Relaxed crystal structures

Tl2SnAs2S6 (P-3), relaxed in PBE:
{"group": "P-3", "cell": {"a": 6.764, "c": 7.515}, "sites": [["Tl", "2d", "1/3", "2/3", 0.3806], ["Sn", "1a", 0, 0, 0], ["As", "2d", "1/3", "2/3", 0.9308], ["S", "6g", 0.1089, 0.3367, 0.7791]]}

CsScSn2S6 (P63/mcm), relaxed in PBE:
{"group": "P6_3/mcm", "cell": {"a": 6.467, "c": 17.434}, "sites": [["Cs", "2a", 0, 0, 0.25], ["Sc", "2b", 0, 0, 0], ["Sn", "4d", "1/3", "2/3", 0], ["S", "12k", 0.3378, 0, 0.0835]]}

CsYSn2S6 (P63/mcm), relaxed in PBE:
{"group": "P6_3/mcm", "cell": {"a": 6.592, "c": 17.41}, "sites": [["Cs", "2a", 0, 0, 0.25], ["Y", "2b", 0, 0, 0], ["Sn", "4d", "1/3", "2/3", 0], ["S", "12k", 0.3531, 0, 0.0852]]}

CsYSn2S6 (Cmcm), relaxed in PBE:
{"group": "Cmcm", "cell": {"a": 11.455, "b": 6.613, "c": 17.442}, "sites": [["Cs", "4c", 0, 0.6814, 0.25], ["Y", "4a", 0, 0, 0], ["Sn", "8e", 0.334, 0, 0], ["S", "8f", 0, 0.3516, 0.085], ["S", "16h", 0.1762, 0.822, 0.0844]]}

CsScSn2S6 (C2/m), relaxed in PBE:
{"group": "C2/m", "cell": {"a": 6.466, "b": 11.229, "c": 8.995, "beta": 104.6}, "sites": [["Cs", "2d", 0, 0.5, 0.5], ["Sc", "2a", 0, 0, 0], ["Sn", "4g", 0, 0.3342, 0], ["S", "4i", 0.7226, 0, 0.1679], ["S", "8j", 0.2274, 0.1686, 0.1664]]}

CsRhSn2S6 (C2/m), relaxed in PBE:
{"group": "C2/m", "cell": {"a": 6.362, "b": 11.069, "c": 8.82, "beta": 103.04}, "sites": [["Cs", "2d", 0, 0.5, 0.5], ["Rh", "2a", 0, 0, 0], ["Sn", "4g", 0, 0.3342, 0], ["S", "4i", 0.7434, 0, 0.1603], ["S", "8j", 0.203, 0.1538, 0.1589]]}

CsSn2IrS6 (C2/m), relaxed in PBE:
{"group": "C2/m", "cell": {"a": 6.403, "b": 11.139, "c": 8.768, "beta": 102.78}, "sites": [["Cs", "2d", 0, 0.5, 0.5], ["Ir", "2a", 0, 0, 0], ["Sn", "4g", 0, 0.3341, 0], ["S", "4i", 0.7435, 0, 0.1598], ["S", "8j", 0.2003, 0.1528, 0.1586]]}

RbSn2IrS6 (C2/m), relaxed in PBE:
{"group": "C2/m", "cell": {"a": 6.394, "b": 11.136, "c": 8.397, "beta": 103.41}, "sites": [["Rb", "2d", 0, 0.5, 0.5], ["Ir", "2a", 0, 0, 0], ["Sn", "4g", 0, 0.3342, 0], ["S", "4i", 0.7457, 0, 0.1675], ["S", "8j", 0.203, 0.1527, 0.1661]]}

NaSn2IrS6 (C2/m), relaxed in PBE:
{"group": "C2/m", "cell": {"a": 6.365, "b": 11.144, "c": 7.404, "beta": 108.18}, "sites": [["Na", "2d", 0, 0.5, 0.5], ["Ir", "2a", 0, 0, 0], ["Sn", "4g", 0, 0.3357, 0], ["S", "4i", 0.7649, 0, 0.1967], ["S", "8j", 0.2233, 0.1522, 0.1927]]}
